Relaxed surfaces of Hf5Si3B (P63/mcm)

Miller indices refer to the conventional cell with roughly a = 7.9 Å, c = 5.6 Å. A slab's termination, or an adsorbate's site, needn't be the most stable one. Unless it was free, the lattice is the bulk crystal's, which may come from another functional.

A (10-10) slab (4 B, 20 Hf and 12 Si atoms), relaxed in r2SCAN:
36
Lattice="5.5215 0 0 0 7.9284 0 0 0 27.3346" pbc="T T F"
Si 1.38 2.309 7.547
Si 4.141 5.619 7.547
Hf 0 0 7.998
Hf 2.761 0 7.998
Hf 4.141 3.006 8.538
Hf 1.38 4.922 8.538
Si 4.141 0.836 10.243
B 0 3.964 10.21
B 2.761 3.964 10.21
Si 1.38 7.092 10.243
Hf 1.38 2.027 10.276
Hf 4.141 5.901 10.276
Hf 4.141 3.008 11.904
Hf 1.38 4.92 11.904
Hf 0 0 12.513
Hf 2.761 0 12.513
Si 1.38 2.382 12.981
Si 4.141 5.547 12.981
Si 4.141 1.582 14.354
Si 1.38 6.346 14.354
Hf 0 3.964 14.822
Hf 2.761 3.964 14.822
Hf 1.38 0.956 15.431
Hf 4.141 6.972 15.431
B 0 0 17.124
B 2.761 0 17.124
Hf 4.141 1.937 17.059
Si 1.38 3.128 17.091
Si 4.141 4.8 17.091
Hf 1.38 5.992 17.059
Hf 1.38 0.958 18.797
Hf 4.141 6.97 18.797
Hf 0 3.964 19.336
Hf 2.761 3.964 19.336
Si 4.141 1.655 19.787
Si 1.38 6.273 19.787

A (0001) slab (8 B, 40 Hf and 24 Si atoms), relaxed in r2SCAN:
72
Lattice="7.9284 0 0 0 13.7323 0 0 0 26.043" pbc="T T F"
Hf 0.18 9.173 7.544
Hf 3.918 11.337 7.532
B 7.921 0.005 8.188
Si 5.588 9.556 8.624
Si 0.826 6.918 8.81
Si 4.782 13.632 8.768
Si 5.488 4.241 8.874
Si 1.622 10.966 8.863
Hf 6.943 1.771 9.041
Hf 2.007 0.003 9.053
Si 1.615 2.781 9.05
Hf 3.007 5.233 9.057
Hf 5.912 6.886 9.1
Hf 3.005 8.595 9.09
Hf 6.955 11.95 9.058
Hf 4.009 2.255 10.024
Hf 7.907 4.625 10.051
B 7.919 0.014 10.178
B 3.96 6.892 10.284
Hf 7.917 9.175 10.269
Hf 3.986 11.399 10.266
Si 2.366 4.092 11.535
Hf 5.988 0.009 11.647
Si 6.345 2.753 11.608
Si 3.172 13.721 11.637
Hf 0.968 1.677 11.671
Hf 4.92 5.166 11.688
Hf 1.997 6.844 11.69
Si 7.114 6.867 11.652
Hf 4.952 8.555 11.727
Si 2.386 9.58 11.672
Si 6.358 11.005 11.703
Hf 0.98 12.057 11.676
Hf 3.962 2.293 12.966
Hf 0.013 4.57 12.986
B 3.961 6.864 13.02
B 0.003 13.73 13.023
Hf 0.002 9.159 13.077
Hf 3.951 11.436 13.057
Hf 6.941 1.688 14.316
Si 5.535 4.139 14.34
Si 4.779 0.001 14.391
Si 1.578 2.714 14.371
Hf 2.984 5.191 14.367
Si 0.792 6.855 14.406
Hf 5.905 6.875 14.396
Hf 2.996 8.543 14.372
Si 5.547 9.619 14.435
Hf 6.972 12.032 14.355
Hf 1.967 13.71 14.352
Si 1.598 10.958 14.508
B 0.004 0.026 15.759
Hf 3.975 2.309 15.774
Hf 7.907 4.533 15.777
B 3.974 6.88 15.865
Hf 7.884 9.121 16.019
Hf 3.985 11.491 15.992
Hf 5.981 0.02 16.943
Hf 0.959 1.729 16.953
Hf 4.938 5.084 16.985
Hf 1.957 6.869 16.99
Hf 4.95 8.637 17.002
Si 2.349 9.648 16.993
Hf 0.957 12.099 16.986
Si 3.138 0.052 17.233
Si 2.342 4.1 17.18
Si 6.404 11.107 17.169
Si 7.111 6.766 17.275
Si 6.305 2.69 17.419
B 3.972 6.871 17.855
Hf 3.784 2.307 18.499
Hf 0.046 4.47 18.511

A (11-20) slab (6 B, 30 Hf and 18 Si atoms), relaxed in r2SCAN:
54
Lattice="5.5215 0 0 0 13.7323 0 0 0 26.8059" pbc="T T F"
Hf 4.141 0 7.685
Si 4.141 2.696 7.888
Si 4.141 11.036 7.888
Hf 1.38 1.756 8.507
Hf 1.38 11.976 8.507
Si 4.141 6.866 8.774
B 0.088 0 9.407
B 2.673 0 9.407
Hf 2.802 4.548 9.413
Hf 5.48 4.548 9.413
Hf 2.802 9.184 9.413
Hf 5.48 9.184 9.413
Si 1.38 6.866 10.14
Hf 4.141 1.635 10.462
Hf 4.141 12.097 10.462
Si 1.38 2.736 11.007
Si 1.38 10.996 11.007
Hf 1.38 0 11.398
Hf 4.141 6.866 11.501
Si 4.141 4.148 11.819
Si 4.141 9.585 11.819
Hf 1.38 5.194 12.401
Hf 1.38 8.538 12.401
Si 4.141 0 12.603
Hf 0 2.31 13.403
Hf 2.761 2.31 13.403
B 0 6.866 13.403
B 2.761 6.866 13.403
Hf 0 11.422 13.403
Hf 2.761 11.422 13.403
Si 1.38 0 14.203
Hf 4.141 5.194 14.405
Hf 4.141 8.538 14.405
Si 1.38 4.148 14.987
Si 1.38 9.585 14.987
Hf 1.38 6.866 15.305
Hf 4.141 0 15.408
Si 4.141 2.736 15.799
Si 4.141 10.996 15.799
Hf 1.38 1.635 16.344
Hf 1.38 12.097 16.344
Si 4.141 6.866 16.666
B 2.849 0 17.399
B 5.433 0 17.399
Hf 0.041 4.548 17.393
Hf 2.719 4.548 17.393
Hf 0.041 9.184 17.393
Hf 2.719 9.184 17.393
Si 1.38 6.866 18.032
Hf 4.141 1.756 18.299
Hf 4.141 11.976 18.299
Si 1.38 2.696 18.917
Si 1.38 11.036 18.917
Hf 1.38 0 19.121

A (11-22) slab (10 B, 50 Hf and 30 Si atoms), relaxed in r2SCAN:
90
Lattice="9.6616 0 0 0 13.7323 0 0 0 25.4051" pbc="T T F"
Si 6.73 0 7.727
Hf 1.687 1.621 7.841
Hf 1.687 12.111 7.841
Si 5.817 4.162 7.969
Si 5.817 9.57 7.969
B 3.256 0 8.087
Hf 7.845 2.383 8.067
Hf 3.145 4.571 8.052
Hf 3.145 9.161 8.052
Hf 7.845 11.349 8.067
Hf 0.776 6.866 8.276
Hf 5.841 6.866 8.349
Si 0.507 4.055 8.374
Si 0.507 9.677 8.374
Si 9.276 0 8.627
B 8.189 6.866 8.687
Hf 4.795 1.676 8.85
Hf 4.795 12.056 8.85
Si 3.26 6.866 9.554
Hf 7.999 5.016 9.889
Hf 7.999 8.716 9.889
Si 2.636 2.745 10.182
B 9.418 6.866 10.25
Si 2.636 10.988 10.182
Hf 9.545 2.237 10.389
Hf 9.545 11.495 10.389
Hf 2.421 0 10.471
B 4.799 0 10.526
Hf 7.173 0 10.511
Hf 4.686 4.623 10.456
Hf 4.686 9.109 10.456
Si 6.782 2.701 10.662
Si 6.782 11.031 10.662
Hf 1.484 5.22 10.99
Hf 1.484 8.512 10.99
Si 6.194 6.866 11.134
Si 0.035 0 12.034
Hf 4.717 1.702 12.161
Hf 4.717 12.03 12.161
Si 9.078 4.135 12.459
Si 9.078 9.597 12.459
Hf 8.773 6.866 12.613
B 6.311 0 12.703
Hf 1.48 2.29 12.703
Hf 6.311 4.583 12.703
B 1.48 6.866 12.703
Hf 6.311 9.149 12.703
Hf 1.48 11.442 12.703
Hf 3.849 6.866 12.792
Si 3.544 4.135 12.946
Si 3.544 9.597 12.946
Hf 7.905 1.702 13.244
Hf 7.905 12.03 13.244
Si 2.926 0 13.371
Si 6.428 6.866 14.271
Hf 1.476 5.22 14.415
Hf 1.476 8.512 14.415
Si 5.84 2.701 14.743
Si 5.84 11.031 14.743
Hf 0.539 0 14.934
Hf 5.449 0 14.894
B 7.822 0 14.879
Hf 7.936 4.623 14.949
Hf 7.936 9.109 14.949
Hf 3.077 2.237 15.016
Hf 3.077 11.495 15.016
Si 0.324 2.745 15.223
B 3.203 6.866 15.155
Si 0.324 10.988 15.223
Hf 4.623 5.016 15.516
Hf 4.623 8.716 15.516
Si 9.362 6.866 15.851
Hf 7.827 1.676 16.555
Hf 7.827 12.056 16.555
B 4.433 6.866 16.718
Si 3.346 0 16.778
Si 2.454 4.055 17.031
Si 2.454 9.677 17.031
Hf 2.185 6.866 17.129
Hf 6.781 6.866 17.056
B 9.366 0 17.318
Hf 4.777 2.383 17.338
Hf 4.777 11.349 17.338
Si 6.805 4.162 17.436
Hf 9.477 4.571 17.353
Hf 9.477 9.161 17.353
Si 6.805 9.57 17.436
Hf 1.274 1.621 17.564
Hf 1.274 12.111 17.564
Si 5.892 0 17.678

A (10-12) slab (8 B, 40 Hf and 24 Si atoms), relaxed in r2SCAN:
72
Lattice="7.9284 0 0 0 14.8008 0 0 0 25.2458" pbc="T T F"
Si 6.33 4.27 7.983
Si 5.512 11.503 8.009
B 7.87 1.261 8.154
Hf 0.929 3.208 8.29
Hf 0.18 6.209 8.266
Hf 3.854 13.551 8.281
Hf 3.063 10.505 8.427
Si 3.101 1.466 8.69
Si 0.873 8.869 8.69
Hf 5.871 1.642 8.941
Hf 5.954 9.007 9.041
Hf 3.891 4.045 9.054
Hf 0.049 11.422 9.1
Si 5.581 6.282 9.457
Hf 3.033 7.414 9.626
Hf 0.982 14.747 9.598
Si 6.292 13.681 9.663
B 7.916 2.028 9.99
B 3.985 9.437 10.149
Si 1.599 5.106 10.27
Si 2.383 12.451 10.257
Hf 6.967 4.155 10.748
Hf 4.935 11.553 10.834
Hf 7.888 7.318 10.873
Hf 3.982 14.703 10.871
Hf 1.945 2.58 11.327
Si 4.755 2.586 11.355
Hf 2.003 9.99 11.414
Si 7.126 9.974 11.399
Hf 4.012 5.253 11.69
Hf 7.911 12.631 11.731
Hf 6.948 1.026 11.962
Hf 4.966 8.429 12.075
Si 2.402 7.435 12.348
Si 1.574 0.043 12.373
B 7.927 3.096 12.596
B 3.963 10.483 12.65
Si 6.366 6.145 12.898
Si 5.538 13.537 12.873
Hf 1.001 5.151 13.17
Hf 2.984 12.554 13.284
Hf 3.947 0.949 13.515
Hf 0.047 8.326 13.556
Si 3.162 3.606 13.846
Hf 5.967 3.589 13.831
Si 0.791 10.993 13.891
Hf 5.91 11 13.918
Hf 0.971 2.027 14.412
Hf 3.924 6.262 14.373
Hf 0.018 13.678 14.375
Hf 3.003 9.425 14.498
Si 6.347 1.129 14.989
Si 5.563 8.474 14.976
B 0.021 4.143 15.097
B 3.952 11.552 15.256
Hf 6.998 6.166 15.62
Hf 4.947 13.634 15.648
Si 2.327 14.7 15.583
Si 1.617 7.297 15.789
Hf 4.013 2.158 16.146
Hf 1.99 4.573 16.205
Hf 7.855 9.535 16.192
Hf 1.907 11.938 16.305
Si 4.837 4.711 16.556
Si 7.065 12.114 16.555
Hf 7.028 3.074 16.819
Hf 7.818 0.029 16.965
Hf 4.144 7.371 16.979
Hf 4.893 10.372 16.956
B 3.906 12.319 17.092
Si 1.548 2.077 17.237
Si 2.366 9.31 17.263

A (21-30) slab (8 B, 40 Hf and 24 Si atoms), relaxed in r2SCAN:
72
Lattice="5.5215 0 0 0 20.9765 0 0 0 26.9192" pbc="T T F"
Si 4.141 17.398 7.546
Hf 4.141 14.689 7.839
Hf 1.38 16.551 8.347
Si 4.141 12.064 8.536
Hf 2.764 19.443 8.774
Hf 5.519 19.443 8.774
Hf 1.38 13.104 8.977
Si 1.38 0.798 9.085
B 0.083 14.994 9.537
B 2.678 14.994 9.537
Hf 4.141 1.133 10.235
Si 4.141 3.881 10.185
Si 4.141 8.119 10.207
Hf 4.141 16.81 10.271
Hf 2.802 10.51 10.369
Hf 5.48 10.51 10.369
Si 1.38 17.94 10.635
Hf 1.38 2.948 10.867
Hf 4.141 13.575 10.87
Si 4.141 19.528 11.17
Hf 2.803 5.972 11.28
Hf 5.48 5.972 11.28
Si 1.38 8.385 11.537
Hf 1.38 15.349 11.495
Si 1.38 12.587 11.608
Hf 1.38 20.632 11.583
B 2.788 1.506 12.14
B 5.494 1.506 12.14
Si 4.141 11.36 12.652
Si 4.141 15.583 12.674
Hf 4.141 3.304 12.896
Hf 4.141 8.628 12.912
Hf 0 18.002 13.04
Hf 2.761 18.002 13.04
Si 1.38 4.474 13.175
Hf 1.38 10.428 13.447
Hf 4.141 0.06 13.473
Si 4.141 6.014 13.744
Hf 0 13.462 13.88
Hf 2.761 13.462 13.88
Hf 1.38 1.86 14.007
Hf 1.38 7.185 14.024
Si 1.38 15.882 14.245
Si 1.38 20.105 14.267
B 0.028 8.982 14.78
B 2.733 8.982 14.78
Hf 4.141 10.833 15.336
Si 4.141 18.878 15.311
Si 4.141 2.103 15.383
Hf 4.141 16.115 15.424
Hf 0.042 4.517 15.639
Hf 2.719 4.517 15.639
Si 1.38 11.937 15.749
Hf 1.38 17.89 16.05
Hf 4.141 7.541 16.053
Si 4.141 13.525 16.284
Hf 0.041 20.955 16.55
Hf 2.72 20.955 16.55
Hf 1.38 14.654 16.648
Si 1.38 2.37 16.712
Si 1.38 6.607 16.734
Hf 1.38 9.355 16.684
B 2.844 16.47 17.382
B 5.438 16.47 17.382
Si 4.141 9.691 17.834
Hf 4.141 18.361 17.942
Hf 0.003 12.022 18.145
Hf 2.758 12.022 18.145
Si 1.38 19.401 18.383
Hf 4.141 14.914 18.572
Hf 1.38 16.775 19.08
Si 1.38 14.067 19.373
